Relaxed surfaces of SnPd5Au4 (Cmmm)

Miller indices refer to the conventional cell with roughly a = 4.1 Å, b = 19.3 Å, c = 4.1 Å. A slab's termination, or an adsorbate's site, needn't be the most stable one. Unless it was free, the lattice is the bulk crystal's, which may come from another functional.

A (010) slab (8 Au, 10 Pd and 2 Sn atoms), relaxed in PBEsol:
20
Lattice="4.0606 0 0 0 4.0788 0 0 0 31.5241" pbc="T T F"
Au 0 0 7.157
Au 2.03 2.039 7.179
Pd 2.03 0 9.087
Pd 0 2.039 9.086
Sn 0 0 10.933
Pd 2.03 2.039 10.962
Pd 2.03 0 12.81
Pd 0 2.039 12.826
Au 2.03 2.039 14.743
Au 0 0 14.754
Au 2.03 0 16.781
Au 0 2.039 16.77
Pd 0 0 18.698
Pd 2.03 2.039 18.714
Pd 2.03 0 20.562
Sn 0 2.039 20.591
Pd 0 0 22.439
Pd 2.03 2.039 22.437
Au 2.03 0 24.345
Au 0 2.039 24.367

A (151) slab (20 Au, 25 Pd and 5 Sn atoms), relaxed in PBEsol:
50
Lattice="5.7554 0 0 1.4711 12.0221 0 0 0 23.579" pbc="T T F"
Au 1.475 1.342 7.129
Au 4.362 1.328 7.135
Au 2.922 3.803 7.189
Au 5.796 3.8 7.176
Pd 1.48 6.192 7.25
Pd 4.364 6.202 7.249
Sn 2.936 8.568 7.218
Pd 5.815 8.583 7.221
Pd 1.521 10.934 7.193
Pd 4.375 10.946 7.206
Au 2.915 2.104 9.515
Au 5.791 2.112 9.525
Pd 1.473 4.511 9.525
Pd 4.361 4.504 9.524
Pd 2.924 6.871 9.491
Sn 5.802 6.877 9.477
Pd 1.494 9.242 9.466
Pd 4.377 9.229 9.468
Au 5.817 11.646 9.463
Au 2.942 11.654 9.472
Pd 1.482 7.521 11.745
Au 2.904 0.407 11.825
Au 5.781 0.393 11.805
Pd 1.473 2.805 11.829
Pd 4.351 2.812 11.834
Sn 2.916 5.166 11.79
Pd 5.794 5.166 11.79
Pd 4.36 7.527 11.751
Au 2.929 9.925 11.754
Au 5.807 9.939 11.774
Pd 1.456 1.104 14.111
Pd 4.339 1.09 14.113
Pd 2.909 3.461 14.088
Sn 5.786 3.456 14.102
Pd 1.472 5.828 14.055
Pd 4.36 5.822 14.054
Au 2.917 8.228 14.064
Au 5.797 8.221 14.054
Au 1.486 10.709 14.116
Au 4.362 10.701 14.107
Pd 1.468 4.13 16.33
Pd 4.352 4.141 16.329
Pd 5.774 1.75 16.358
Sn 2.897 1.764 16.361
Au 2.91 6.53 16.39
Au 5.792 6.532 16.403
Au 1.47 9.005 16.444
Au 4.358 8.991 16.45
Pd 2.929 11.408 16.373
Pd 5.783 11.42 16.386

A (131) slab (32 Au, 40 Pd and 8 Sn atoms), relaxed in PBEsol:
80
Lattice="5.7554 0 0 -2.839 21.1098 0 0 0 24.7842" pbc="T T F"
Sn 2.905 20.937 7.342
Pd 0.039 20.969 7.313
Pd 0.007 8.107 7.833
Pd 2.856 8.094 7.835
Pd -1.412 18.69 7.799
Pd 1.452 18.681 7.806
Au 1.432 5.794 8.171
Au 4.306 5.803 8.192
Au 0.012 16.37 8.231
Au 2.893 16.388 8.244
Au 2.865 3.434 8.608
Au -0.007 3.452 8.624
Au -1.427 14.006 8.677
Au 1.447 14.016 8.676
Pd 1.422 1.152 9.216
Pd 4.314 1.163 9.221
Pd 0.011 11.698 9.222
Pd 2.875 11.713 9.229
Sn 1.435 9.428 9.659
Pd 4.311 9.42 9.706
Sn 0.018 19.913 9.821
Pd 2.901 19.918 9.836
Pd -0.014 7.059 10.321
Pd 2.867 7.07 10.327
Pd -1.423 17.614 10.378
Pd 1.454 17.62 10.379
Au 1.427 4.716 10.83
Au 4.302 4.698 10.826
Au 0.009 15.29 10.881
Au 2.89 15.275 10.881
Au -0.014 2.29 11.317
Au 2.864 2.3 11.328
Au -1.435 12.851 11.312
Au 1.441 12.861 11.317
Pd 0.003 10.495 11.785
Pd 2.867 10.486 11.786
Pd 1.462 21.05 11.862
Pd -1.418 21.059 11.862
Sn 4.309 8.222 12.325
Pd 1.428 8.203 12.35
Pd 0.018 18.754 12.434
Sn 2.892 18.735 12.459
Pd -0.016 5.907 12.922
Pd 2.863 5.899 12.922
Pd -1.421 16.471 12.998
Pd 1.442 16.462 12.999
Au 1.42 3.548 13.456
Au 4.298 3.557 13.468
Au 0.004 14.096 13.467
Au 2.88 14.106 13.472
Au -1.444 11.682 13.903
Au 1.436 11.668 13.903
Au -0.018 1.149 13.958
Au 2.858 1.131 13.954
Pd -0.008 9.338 14.405
Pd 2.869 9.344 14.406
Pd -1.422 19.887 14.457
Pd 1.459 19.899 14.463
Pd 4.3 7.039 14.948
Sn 1.427 7.044 14.963
Sn 0.01 17.529 15.125
Pd 2.89 17.537 15.079
Pd -0.03 4.685 15.564
Pd 2.863 4.696 15.568
Pd -1.43 15.244 15.555
Pd 1.434 15.259 15.562
Au -0.001 12.942 16.108
Au 2.872 12.951 16.107
Au 1.419 2.414 16.176
Au 4.291 2.395 16.16
Au 4.308 10.569 16.54
Au 5.734 0.044 16.592
Au 2.853 0.054 16.613
Au 1.433 10.587 16.553
Pd -1.411 18.864 16.949
Pd -0.006 8.276 16.978
Pd 2.857 8.267 16.985
Pd 1.438 18.85 16.951
Sn 4.296 6.02 17.442
Pd 1.406 5.988 17.471

A (001) slab (12 Au, 15 Pd and 3 Sn atoms), relaxed in PBEsol with the first 10 atoms held:
30
Lattice="4.0788 0 0 -2.0394 9.6319 0 0 0 24.4315" pbc="T T F"
Sn 0 0 11.201
Pd 2.039 1.872 11.201
Au 0 3.806 11.201
Au 2.039 5.826 11.201
Pd 0 7.759 11.201
Pd 2.039 0 13.231
Pd 0 1.862 13.231
Au 2.039 3.796 13.231
Au 0 5.836 13.231
Pd 2.039 7.77 13.231
Sn 0 0 7.197
Pd 2.039 1.845 7.177
Au 0 3.821 7.16
Au 2.039 5.811 7.16
Pd 0 7.787 7.177
Pd 2.039 0 9.192
Pd 0 1.872 9.168
Au 2.039 3.795 9.167
Au 0 5.837 9.167
Pd 2.039 7.76 9.168
Sn 0 0 15.293
Pd 2.039 1.892 15.251
Au 0 3.821 15.264
Au 2.039 5.811 15.264
Pd 0 7.74 15.251
Pd 2.039 0 17.21
Pd 0 1.888 17.206
Pd 2.039 7.744 17.206
Au 2.039 3.805 17.298
Au 0 5.827 17.298
